Relaxed structures: Im-3m Na(100) on Fd-3m Fe3O4(100)

2 cells of Na(100) on 1 of Fe3O4(100), with [011] along [011]; the film is strained by −0.4% and −0.4% in the plane and +1.1% along its normal. The learned potential PET-MAD placed the film on the substrate, for up to three pairs of terminations. DFT then relaxed up to 6 Å on each side of the interface, with the rest of the substrate held and the rest of the film rigid, and the same atoms of each slab alone.

The interface (18 Fe, 12 Na and 24 O atoms), relaxed in r2SCAN+rVV10:
54
Lattice="5.8903 0 0 0 5.8903 0 0 0 38.4" pbc="T T F"
O 2.945 1.528 7.603
Fe 1.473 2.945 7.642
Fe 4.418 2.945 7.642
O 2.945 4.362 7.603
O 0 1.528 7.682
O 0 4.362 7.682
Fe 2.945 0 8.684
Fe 0 1.473 9.725
O 1.417 2.945 9.685
O 4.473 2.945 9.685
Fe 0 4.418 9.725
O 1.417 0 9.764
O 4.473 0 9.764
Fe 2.945 2.945 10.766
Fe 1.473 0 11.807
Fe 4.418 0 11.807
O 0 1.417 11.768
O 2.945 1.417 11.847
O 0 4.473 11.768
O 2.945 4.473 11.847
Fe 0 2.945 12.849
O 1.564 5.885 13.811
O 4.328 5.885 13.812
Fe 2.946 1.537 13.945
O 1.501 2.922 13.936
O 4.392 2.92 13.942
Fe 2.946 4.325 13.889
Fe 0.001 0.028 14.826
O 0.003 4.383 15.875
O 0.002 1.518 15.992
O 2.946 1.461 15.97
Fe 1.429 2.905 16.043
O 2.945 4.249 15.959
Fe 4.462 2.909 16.05
Fe 2.945 5.805 17.023
Fe 5.888 4.297 17.805
Fe 0.001 1.128 18.008
O 4.471 5.704 18.144
O 4.626 2.789 18.25
O 1.425 5.708 18.152
O 1.232 2.793 18.293
Fe 2.937 2.796 18.806
Na 2.95 5.725 19.965
Na 5.854 2.823 20.348
Na 2.923 2.792 22.225
Na 0.003 5.779 22.44
Na 5.874 2.825 24.47
Na 2.945 5.75 24.471
Na 2.937 2.819 26.802
Na 5.882 5.764 26.802
Na 5.874 2.809 28.902
Na 2.929 5.754 28.902
Na 2.93 2.812 31.032
Na 5.875 5.757 31.032

The strained slab of Im-3m Na(100) alone (12 Na atoms), relaxed in r2SCAN+rVV10:
12
Lattice="5.8903 0 0 0 5.8903 0 0 0 24" pbc="T T F"
Na 0.001 2.942 6.46
Na 2.944 5.887 6.459
Na 5.888 0 8.676
Na 2.944 2.943 8.676
Na 5.888 2.944 10.846
Na 2.941 5.887 10.848
Na 5.888 0 13.068
Na 2.943 2.946 13.068
Na 5.88 2.935 15.168
Na 2.935 5.88 15.168
Na 2.936 2.938 17.298
Na 5.881 5.883 17.298

The slab of Fd-3m Fe3O4(100) alone (18 Fe and 24 O atoms), relaxed in r2SCAN+rVV10:
42
Lattice="5.8903 0 0 0 5.8903 0 0 0 25.6" pbc="T T F"
Fe 0 0 7.053
O 0 1.528 8.134
O 2.945 1.528 8.055
Fe 1.473 2.945 8.095
Fe 4.418 2.945 8.095
O 0 4.362 8.134
O 2.945 4.362 8.055
Fe 2.945 0 9.136
O 1.417 2.945 10.138
O 4.473 2.945 10.138
O 1.417 0 10.216
O 4.473 0 10.216
Fe 0 1.473 10.177
Fe 0 4.418 10.177
Fe 2.945 2.945 11.218
O 0 1.417 12.22
O 0 4.473 12.22
Fe 1.473 0 12.26
Fe 4.418 0 12.26
O 2.945 1.417 12.299
O 2.945 4.473 12.299
Fe 0 2.945 13.301
O 1.532 0 14.258
O 4.359 0 14.258
Fe 2.946 1.478 14.361
O 1.53 2.947 14.393
O 4.361 2.947 14.394
Fe 2.946 4.416 14.358
Fe 0 0.002 15.336
O 0.001 1.531 16.378
O 2.945 1.504 16.368
O 0.001 4.363 16.378
O 2.945 4.391 16.368
Fe 1.509 2.947 16.494
Fe 4.381 2.947 16.496
Fe 2.945 0.002 17.6
Fe 0 1.444 18.384
O 1.275 2.947 18.394
O 4.614 2.947 18.397
Fe 0 4.45 18.384
O 1.327 0.002 18.49
O 4.563 0.002 18.491
